Relaxed crystal structures

La2OSeF2 (R-3m), relaxed in HSE06:
{"group": "R-3m", "cell": {"a": 4.147, "c": 44.593}, "sites": [["La", "6c", 0, 0, 0.1333], ["La", "6c", 0, 0, 0.2932], ["O", "6c", 0, 0, 0.1862], ["Se", "6c", 0, 0, 0.4208], ["F", "6c", 0, 0, 0.0365], ["F", "6c", 0, 0, 0.3479]]}

La2ThO5 (R-3m), relaxed in HSE06:
{"group": "R-3m", "cell": {"a": 3.93, "c": 28.059}, "sites": [["Th", "3a", 0, 0, 0], ["La", "6c", 0, 0, 0.2207], ["O", "6c", 0, 0, 0.3054], ["O", "6c", 0, 0, 0.088], ["O", "3b", 0, 0, 0.5]]}

La2HgThO6 (R-3m), relaxed in HSE06:
{"group": "R-3m", "cell": {"a": 3.951, "c": 38.641}, "sites": [["Th", "3a", 0, 0, 0], ["La", "6c", 0, 0, 0.2519], ["O", "6c", 0, 0, 0.3131], ["O", "6c", 0, 0, 0.0633], ["O", "6c", 0, 0, 0.4494], ["Hg", "3b", 0, 0, 0.5]]}

La2CdThO6 (R-3m), relaxed in HSE06:
{"group": "R-3m", "cell": {"a": 3.946, "c": 38.745}, "sites": [["Th", "3a", 0, 0, 0], ["La", "6c", 0, 0, 0.252], ["O", "6c", 0, 0, 0.3131], ["O", "6c", 0, 0, 0.0632], ["O", "6c", 0, 0, 0.4497], ["Cd", "3b", 0, 0, 0.5]]}
